Relaxed structures from a DFT study of Si(OEt)4 adsorbed on Si(100)-(2×1), with one NH2 and one H on each dimer, and every NH2 on the same side of the row

They can include metastable forms and reference structures, such as a clean host or a free molecule. Learned potentials proposed many of the starting structures, and made any amorphous part.

A slab (C8H48N4O4Si57), relaxed in r2SCAN+rVV10 with the first 32 atoms held:
121
Lattice="10.8715 0 0 0 10.8715 0 0 0 35" pbc="T T F"
H 0.806 0.806 5.006
H 6.239 0.804 5
H 1.912 1.912 5.006
H 7.35 1.914 5
H 3.524 3.524 5.006
H 8.957 3.522 5
H 4.63 4.63 5.006
H 10.068 4.632 5
H 0.804 6.239 5
H 6.242 6.242 5.006
H 7.348 7.348 5.006
H 1.914 7.35 5
H 3.522 8.957 5
H 8.959 8.959 5.006
H 4.632 10.068 5
H 10.066 10.066 5.006
Si 0 0 5.928
Si 5.436 0 5.928
Si 2.718 2.718 5.928
Si 8.154 2.718 5.928
Si 0 5.436 5.928
Si 5.436 5.436 5.928
Si 2.718 8.154 5.928
Si 8.154 8.154 5.928
Si 4.077 1.359 7.287
Si 9.513 1.359 7.287
Si 1.359 4.077 7.287
Si 6.795 4.077 7.287
Si 4.077 6.795 7.287
Si 9.513 6.795 7.287
Si 1.359 9.513 7.287
Si 6.795 9.513 7.287
Si 8.13 0.023 8.644
Si 5.457 2.696 8.643
Si 10.849 2.741 8.645
Si 8.178 5.414 8.643
Si 2.695 5.458 8.644
Si 0.024 8.128 8.642
Si 5.414 8.177 8.644
Si 2.74 10.852 8.644
Si 1.362 1.364 9.924
Si 4.075 4.075 9.921
Si 6.798 6.796 9.92
Si 9.511 9.509 9.915
Si 6.793 1.361 10.081
Si 9.514 4.079 10.083
Si 1.356 6.79 10.082
Si 4.078 9.515 10.08
Si 2.719 2.722 11.25
Si 5.444 5.43 11.232
Si 8.163 8.147 11.242
Si 0.005 10.862 11.227
Si 8.155 2.718 11.478
Si 0.01 5.423 11.488
Si 2.726 8.144 11.471
Si 5.439 10.87 11.483
Si 9.588 1.276 12.708
Si 4.01 1.432 12.733
Si 6.721 4.146 12.729
Si 4.168 6.725 12.715
Si 9.448 6.857 12.73
Si 6.878 9.442 12.725
Si 1.288 9.57 12.711
Si 1.441 4.004 12.752
Si 2.207 0.495 13.92
Si 7.641 5.944 13.94
Si 10.358 8.667 13.927
Si 0.488 2.193 13.957
Si 4.925 3.229 13.951
Si 3.237 4.966 13.977
Si 5.947 7.671 13.967
Si 8.645 10.392 13.964
H 2.572 0.088 15.316
H 5.323 2.849 15.342
H 8.011 5.562 15.341
H 10.746 8.293 15.328
N 8.14 0.068 15.529
N 10.854 2.457 15.605
N 2.957 5.538 15.6
N 5.628 8.188 15.605
H 10.06 3.072 15.741
H 2.495 6.436 15.675
H 5.115 9.057 15.695
H 8.816 0.61 16.054
H 7.665 10.273 16.125
H 0.718 2.736 16.247
H 5.2 7.493 16.205
H 2.556 4.897 16.278
H 0.25 5.196 16.533
H 3.536 1.3 16.957
H 0.903 0.354 17.299
H 4.144 3.701 17.299
H 9.626 5.711 17.314
C 10.666 5.434 17.502
H 0.493 7.461 17.532
H 10.389 10.196 17.663
O 2.177 3.47 17.785
C 3.818 1.671 17.944
C 3.562 3.156 18.045
C 0.256 -0.001 18.103
H 4.881 1.469 18.091
H 9.842 1.733 18.066
C 0.534 6.574 18.169
O 10.624 4.25 18.305
H 1.583 6.322 18.342
H 3.25 1.122 18.697
C 10.432 1.157 18.785
H 0.855 10.307 18.82
Si 1.024 3.473 18.949
H 3.83 3.54 19.032
H 0.079 6.82 19.13
O 0.508 2.014 19.428
H 9.756 0.796 19.565
O 1.708 4.163 20.249
H 10.055 4.56 21.201
C 1.238 4.021 21.591
H 0.222 5.921 21.651
H 1.028 2.967 21.791
C 0.009 4.869 21.845
H 2.061 4.332 22.238
H 10.562 4.766 22.884

A slab (C8H48N4O4Si57), relaxed in r2SCAN+rVV10 with the first 32 atoms held:
121
Lattice="10.8715 0 0 0 10.8715 0 0 0 35" pbc="T T F"
H 0.806 0.806 5.006
H 6.239 0.804 5
H 1.912 1.912 5.006
H 7.35 1.914 5
H 3.524 3.524 5.006
H 8.957 3.522 5
H 4.63 4.63 5.006
H 10.068 4.632 5
H 0.804 6.239 5
H 6.242 6.242 5.006
H 7.348 7.348 5.006
H 1.914 7.35 5
H 3.522 8.957 5
H 8.959 8.959 5.006
H 4.632 10.068 5
H 10.066 10.066 5.006
Si 0 0 5.928
Si 5.436 0 5.928
Si 2.718 2.718 5.928
Si 8.154 2.718 5.928
Si 0 5.436 5.928
Si 5.436 5.436 5.928
Si 2.718 8.154 5.928
Si 8.154 8.154 5.928
Si 4.077 1.359 7.287
Si 9.513 1.359 7.287
Si 1.359 4.077 7.287
Si 6.795 4.077 7.287
Si 4.077 6.795 7.287
Si 9.513 6.795 7.287
Si 1.359 9.513 7.287
Si 6.795 9.513 7.287
Si 8.131 0.022 8.644
Si 5.454 2.695 8.644
Si 10.849 2.743 8.645
Si 8.179 5.415 8.642
Si 2.693 5.459 8.644
Si 0.021 8.129 8.643
Si 5.414 8.178 8.645
Si 2.742 10.853 8.643
Si 1.363 1.365 9.921
Si 4.068 4.072 9.922
Si 6.801 6.798 9.918
Si 9.509 9.507 9.92
Si 6.791 1.357 10.08
Si 9.515 4.083 10.084
Si 1.354 6.793 10.082
Si 4.079 9.518 10.081
Si 5.445 5.426 11.221
Si 0.011 10.862 11.223
Si 2.712 2.721 11.257
Si 8.157 8.151 11.252
Si 8.155 2.715 11.471
Si 0.007 5.431 11.493
Si 2.722 8.151 11.469
Si 5.442 10.869 11.488
Si 9.599 1.285 12.695
Si 4.006 1.429 12.736
Si 6.725 4.146 12.719
Si 4.174 6.731 12.693
Si 9.444 6.863 12.742
Si 6.881 9.448 12.745
Si 1.3 9.588 12.718
Si 1.438 4.014 12.759
Si 2.197 0.523 13.937
Si 4.924 3.237 13.937
Si 7.638 5.937 13.94
Si 10.375 8.671 13.935
Si 0.461 2.235 13.971
Si 3.245 4.98 13.959
Si 5.943 7.66 13.966
Si 8.683 10.395 13.965
H 2.575 0.13 15.336
H 5.308 2.868 15.341
H 7.989 5.534 15.336
H 10.78 8.321 15.333
N 10.7 2.67 15.52
N 8.398 0.052 15.61
N 2.972 5.535 15.589
N 5.566 8.107 15.613
H 7.778 0.848 15.708
H 2.424 6.383 15.678
H 5.118 9.008 15.728
H 10.11 1.97 15.957
H 5.019 7.413 16.113
H 0.44 3.095 16.209
H 2.585 4.85 16.232
H 10.521 6.029 16.196
H 8.101 10.203 16.257
H 3.157 2.287 17.127
H 8.484 7.068 17.162
C 10.323 5.956 17.27
H 9.861 4.978 17.447
H 1.041 1.077 17.637
H 9.905 8.037 17.592
O 1.788 3.677 17.714
C 9.416 7.072 17.733
C 2.587 2.522 18.031
O 0.711 6.048 17.956
H 4.04 5.531 18.073
H 2.807 7.696 18.149
C 1.725 1.351 18.442
H 4.533 7.948 18.486
H 2.355 0.486 18.659
H 3.299 2.784 18.82
Si 1.371 4.83 18.799
H 9.176 6.957 18.792
C 3.612 7.493 18.857
C 3.808 6.003 19.035
H 1.143 1.594 19.331
O 2.653 5.386 19.618
H 4.638 5.803 19.717
H 3.357 7.959 19.811
O 0.342 4.163 19.861
H 10.802 5.966 20.818
C 10.714 4.887 20.991
H 9.65 4.651 21.074
C 0.585 4.488 22.247
H 1.642 4.737 22.156
H 0.493 3.414 22.416
H 0.175 5.011 23.113

A slab (C8H48N4O4Si57), relaxed in r2SCAN+rVV10 with the first 32 atoms held:
121
Lattice="10.8715 0 0 0 10.8715 0 0 0 35" pbc="T T F"
H 0.806 0.806 5.006
H 6.239 0.804 5
H 1.912 1.912 5.006
H 7.35 1.914 5
H 3.524 3.524 5.006
H 8.957 3.522 5
H 4.63 4.63 5.006
H 10.068 4.632 5
H 0.804 6.239 5
H 6.242 6.242 5.006
H 7.348 7.348 5.006
H 1.914 7.35 5
H 3.522 8.957 5
H 8.959 8.959 5.006
H 4.632 10.068 5
H 10.066 10.066 5.006
Si 0 0 5.928
Si 5.436 0 5.928
Si 2.718 2.718 5.928
Si 8.154 2.718 5.928
Si 0 5.436 5.928
Si 5.436 5.436 5.928
Si 2.718 8.154 5.928
Si 8.154 8.154 5.928
Si 4.077 1.359 7.287
Si 9.513 1.359 7.287
Si 1.359 4.077 7.287
Si 6.795 4.077 7.287
Si 4.077 6.795 7.287
Si 9.513 6.795 7.287
Si 1.359 9.513 7.287
Si 6.795 9.513 7.287
Si 8.131 0.026 8.645
Si 5.458 2.7 8.645
Si 10.847 2.742 8.643
Si 8.172 5.415 8.643
Si 2.696 5.46 8.647
Si 0.026 8.132 8.642
Si 5.413 8.175 8.645
Si 2.741 10.845 8.64
Si 1.357 1.352 9.91
Si 4.083 4.085 9.927
Si 6.791 6.792 9.926
Si 9.519 9.515 9.916
Si 6.794 1.364 10.082
Si 9.508 4.079 10.079
Si 1.362 6.8 10.086
Si 4.073 9.509 10.082
Si 2.726 2.7 11.218
Si 8.168 8.148 11.226
Si 0.007 10.868 11.241
Si 5.438 5.441 11.264
Si 8.157 2.72 11.484
Si 10.87 5.435 11.474
Si 2.725 8.149 11.495
Si 5.44 10.864 11.472
Si 9.6 1.296 12.724
Si 4.009 1.424 12.716
Si 1.44 3.993 12.686
Si 6.729 4.147 12.746
Si 9.443 6.868 12.728
Si 6.893 9.447 12.701
Si 1.289 9.584 12.738
Si 4.16 6.734 12.762
Si 2.209 0.517 13.941
Si 4.91 3.228 13.927
Si 3.176 4.945 13.947
Si 7.642 5.961 13.948
Si 10.359 8.664 13.947
Si 0.515 2.242 13.961
Si 5.954 7.708 13.982
Si 8.67 10.39 13.961
H 2.595 0.153 15.344
H 5.274 2.808 15.321
H 8.062 5.592 15.339
H 10.72 8.294 15.352
N 2.549 5.427 15.477
N 8.352 0.019 15.605
N 0.194 2.777 15.596
N 5.67 8.349 15.574
H 5.419 9.329 15.602
H 7.813 0.87 15.711
H 10.564 3.654 15.674
H 2.049 4.747 16.035
H 3.091 6.032 16.079
H 10.614 2.093 16.194
H 2.561 8.411 16.232
H 7.963 10.179 16.212
H 5.106 7.849 16.254
H 7.235 3.679 16.876
H 4.928 4.612 16.908
H 6.147 5.901 16.899
C 2.472 8.176 17.297
H 1.588 7.543 17.419
C 5.732 5.077 17.491
O 3.649 7.418 17.642
H 2.194 2.844 17.663
C 6.81 4.067 17.804
H 1.499 10.017 17.789
H 3.256 10.06 17.988
C 2.367 9.44 18.117
H 3.787 2.952 18.438
H 6.403 3.233 18.379
H 7.609 4.531 18.385
C 2.711 2.915 18.623
O 2.488 5.326 18.619
O 5.208 5.606 18.715
Si 3.754 6.316 18.845
H 2.493 2.011 19.196
H 2.253 9.209 19.178
C 2.256 4.141 19.387
H 5.726 8.504 19.448
H 1.182 4.097 19.584
O 3.672 6.923 20.346
H 2.767 4.214 20.354
H 4.593 9.47 20.406
C 5.356 8.693 20.458
H 5.567 6.654 21.125
C 4.796 7.428 21.074
H 6.188 9.063 21.061
H 4.438 7.619 22.088

A slab (C8H48N4O4Si57), relaxed in r2SCAN+rVV10 with the first 32 atoms held:
121
Lattice="10.8715 0 0 0 10.8715 0 0 0 35" pbc="T T F"
H 0.806 0.806 5.006
H 6.239 0.804 5
H 1.912 1.912 5.006
H 7.35 1.914 5
H 3.524 3.524 5.006
H 8.957 3.522 5
H 4.63 4.63 5.006
H 10.068 4.632 5
H 0.804 6.239 5
H 6.242 6.242 5.006
H 7.348 7.348 5.006
H 1.914 7.35 5
H 3.522 8.957 5
H 8.959 8.959 5.006
H 4.632 10.068 5
H 10.066 10.066 5.006
Si 0 0 5.928
Si 5.436 0 5.928
Si 2.718 2.718 5.928
Si 8.154 2.718 5.928
Si 0 5.436 5.928
Si 5.436 5.436 5.928
Si 2.718 8.154 5.928
Si 8.154 8.154 5.928
Si 4.077 1.359 7.287
Si 9.513 1.359 7.287
Si 1.359 4.077 7.287
Si 6.795 4.077 7.287
Si 4.077 6.795 7.287
Si 9.513 6.795 7.287
Si 1.359 9.513 7.287
Si 6.795 9.513 7.287
Si 8.13 0.025 8.645
Si 5.461 2.694 8.642
Si 10.848 2.741 8.645
Si 8.177 5.413 8.642
Si 2.696 5.459 8.644
Si 0.021 8.134 8.643
Si 5.413 8.178 8.645
Si 2.739 10.85 8.643
Si 1.358 1.358 9.922
Si 4.082 4.076 9.915
Si 6.8 6.796 9.918
Si 9.513 9.518 9.923
Si 6.794 1.36 10.085
Si 9.508 4.074 10.083
Si 1.357 6.797 10.078
Si 4.077 9.517 10.082
Si 0.001 0.002 11.246
Si 2.731 2.711 11.232
Si 5.448 5.429 11.231
Si 8.158 8.153 11.239
Si 8.156 2.711 11.49
Si 0.003 5.431 11.473
Si 2.722 8.15 11.473
Si 5.441 10.869 11.486
Si 9.6 1.297 12.744
Si 4.007 1.43 12.735
Si 1.453 4.011 12.705
Si 6.721 4.144 12.735
Si 4.172 6.729 12.706
Si 9.444 6.862 12.723
Si 6.887 9.45 12.732
Si 1.291 9.58 12.724
Si 2.199 0.509 13.936
Si 4.911 3.237 13.948
Si 7.643 5.948 13.936
Si 10.368 8.653 13.938
Si 0.52 2.257 13.968
Si 3.219 4.974 13.954
Si 5.949 7.671 13.963
Si 8.679 10.381 13.98
H 2.573 0.112 15.332
H 5.295 2.856 15.344
H 8.027 5.591 15.338
H 10.748 8.271 15.337
N 2.857 5.57 15.55
N 0.23 2.825 15.575
H 2.526 6.527 15.574
N 5.62 8.158 15.607
N 8.381 10.848 15.63
H 0.045 3.807 15.727
H 5.141 9.042 15.722
H 7.879 0.841 15.781
H 10.571 2.276 16.238
H 2.273 5.015 16.167
H 5.176 7.462 16.195
H 8.003 10.132 16.238
H 8.245 3.024 16.275
H 2.931 3.053 17.006
H 3.649 1.448 17.12
H 6.917 3.835 17.106
C 7.835 3.266 17.259
H 9.114 4.981 17.511
C 3.213 2.262 17.703
H 1.592 7.039 17.681
H 1.228 1.428 17.784
H 7.59 2.339 17.782
C 8.824 4.078 18.061
O 0.941 5.151 18.053
H 3.594 5.624 18.214
O 9.988 3.287 18.335
H 3.973 2.649 18.384
C 2.009 1.767 18.47
C 1.587 6.343 18.524
Si 0.427 3.956 19.041
H 8.379 4.394 19.011
C 2.994 6.071 19.009
H 2.28 0.926 19.114
O 1.494 2.78 19.335
H 0.981 6.785 19.32
H 3.467 7.005 19.321
H 2.982 5.393 19.865
O 0.104 4.668 20.465
H 9.243 2.626 20.981
C 10.777 3.966 21.693
H 8.629 4.136 21.677
H 0.672 3.192 21.796
C 9.392 3.361 21.774
H 0.053 4.696 22.493
H 9.253 2.862 22.735

The free adsorbate (C8H20O4Si), relaxed in r2SCAN+rVV10:
33
C8H20O4Si
Si -0.02 0.024 0.013
C -0.731 3.149 -0.874
C -1.23 1.882 -1.537
O -1.306 0.793 -0.617
H 0.284 3.015 -0.496
H -1.375 3.425 -0.038
H -0.723 3.971 -1.592
H -0.58 1.605 -2.372
H -2.241 2.025 -1.926
C 2.768 -1.742 -0.756
C 2.485 -0.273 -0.986
O 1.092 -0.026 -1.172
H 3.843 -1.909 -0.66
H 2.282 -2.092 0.156
H 2.398 -2.339 -1.592
H 2.85 0.326 -0.146
H 2.983 0.077 -1.893
C -1.003 1.5 2.849
C 0.241 0.665 2.631
O 0.701 0.741 1.281
H -0.816 2.542 2.585
H -1.829 1.134 2.237
H -1.306 1.457 3.897
H 1.061 1.027 3.255
H 0.052 -0.381 2.89
C -0.972 -2.979 -1.251
C -1.552 -2.213 -0.08
O -0.566 -1.405 0.561
H -0.139 -3.603 -0.925
H -1.734 -3.622 -1.696
H -0.608 -2.295 -2.019
H -2.384 -1.581 -0.406
H -1.927 -2.902 0.681
